Relaxed structures: Fm-3m TaN(100) on Pnma GdGaO3(001)

9 cells of TaN(100) on 2 of GdGaO3(001), with [02-1] along [110]; the film is strained by +1.2% and −4.4% in the plane and +1.1% along its normal. The learned potential PET-MAD placed the film on the substrate, for up to three pairs of terminations. DFT then relaxed up to 6 Å on each side of the interface, with the rest of the substrate held and the rest of the film rigid, and the same atoms of each slab alone.

The strained slab of Fm-3m TaN(100) alone (54 N and 54 Ta atoms), relaxed in r2SCAN+rVV10:
108
Lattice="5.5285 7.5784 0 -5.5285 7.5784 0 0 0 25.6" pbc="T T F"
N 0.758 3.953 6.96
N 3.216 5.635 6.965
N -1.085 6.478 6.964
N 1.376 8.161 6.957
N -2.924 9.003 6.97
N 3.831 9.847 6.962
N -0.471 10.688 6.971
N 1.988 12.371 6.963
N 0.145 14.899 6.964
Ta 0.455 1.849 7.375
Ta -1.384 4.374 7.374
Ta 1.071 6.058 7.373
Ta -3.229 6.899 7.375
Ta 3.528 7.742 7.373
Ta -0.762 8.581 7.375
Ta 1.689 10.266 7.375
Ta -2.62 11.11 7.377
Ta -0.155 12.794 7.376
Ta 0.694 3.976 9.291
Ta 3.156 5.66 9.293
Ta -1.151 6.503 9.294
Ta 1.304 8.189 9.291
Ta -2.994 9.03 9.293
Ta 3.762 9.87 9.294
Ta -0.542 10.713 9.294
Ta 1.925 12.398 9.291
Ta 0.076 14.922 9.292
N 0.38 1.875 9.541
N -1.459 4.401 9.54
N 0.999 6.086 9.537
N -3.305 6.931 9.541
N 3.451 7.77 9.539
N -0.849 8.613 9.541
N 1.606 10.3 9.54
N -2.692 11.139 9.545
N -0.227 12.82 9.543
N 0.719 3.966 11.529
N 3.179 5.647 11.531
N -1.122 6.489 11.531
N 1.334 8.176 11.528
N -2.965 9.016 11.532
N 3.792 9.858 11.53
N -0.509 10.7 11.533
N 1.949 12.385 11.529
N 0.105 14.912 11.531
Ta 0.417 1.863 11.857
Ta -1.425 4.385 11.858
Ta 1.033 6.073 11.855
Ta -3.269 6.913 11.858
Ta 3.486 7.754 11.857
Ta -0.809 8.595 11.859
Ta 1.646 10.282 11.856
Ta -2.657 11.123 11.858
Ta -0.194 12.808 11.858
Ta 0.504 4.105 13.816
Ta 2.961 5.789 13.816
Ta -1.338 6.631 13.816
Ta 5.419 7.473 13.816
Ta 1.119 8.315 13.816
Ta -3.181 9.157 13.816
Ta 3.576 9.999 13.816
Ta -0.724 10.841 13.816
Ta 1.733 12.525 13.816
N 0.188 2.002 14.057
N 2.645 3.686 14.057
N -1.655 4.528 14.057
N 0.802 6.212 14.057
N -3.498 7.054 14.057
N 3.259 7.896 14.057
N -1.04 8.738 14.057
N 1.417 10.422 14.057
N -0.426 12.948 14.057
N 0.546 4.08 16.053
N 3.003 5.764 16.053
N -1.297 6.606 16.053
N 1.161 8.29 16.053
N -3.139 9.132 16.053
N 3.618 9.974 16.053
N -0.682 10.816 16.053
N 1.775 12.5 16.053
N -0.068 15.026 16.053
Ta 0.241 1.976 16.315
Ta -1.602 4.502 16.315
Ta 0.855 6.186 16.315
Ta -3.445 7.028 16.315
Ta 3.312 7.87 16.315
Ta -0.988 8.712 16.315
Ta 1.469 10.396 16.315
Ta -2.831 11.238 16.315
Ta -0.374 12.922 16.315
Ta 0.519 4.101 18.25
Ta 2.977 5.785 18.25
Ta -1.323 6.627 18.25
Ta 5.434 7.469 18.25
Ta 1.134 8.311 18.25
Ta -3.166 9.153 18.25
Ta 3.591 9.995 18.25
Ta -0.709 10.837 18.25
Ta 1.748 12.521 18.25
N 0.212 1.996 18.622
N 2.669 3.68 18.622
N -1.631 4.522 18.622
N 0.826 6.206 18.622
N -3.474 7.048 18.622
N 3.283 7.89 18.622
N -1.017 8.732 18.622
N 1.44 10.416 18.622
N -0.402 12.943 18.622
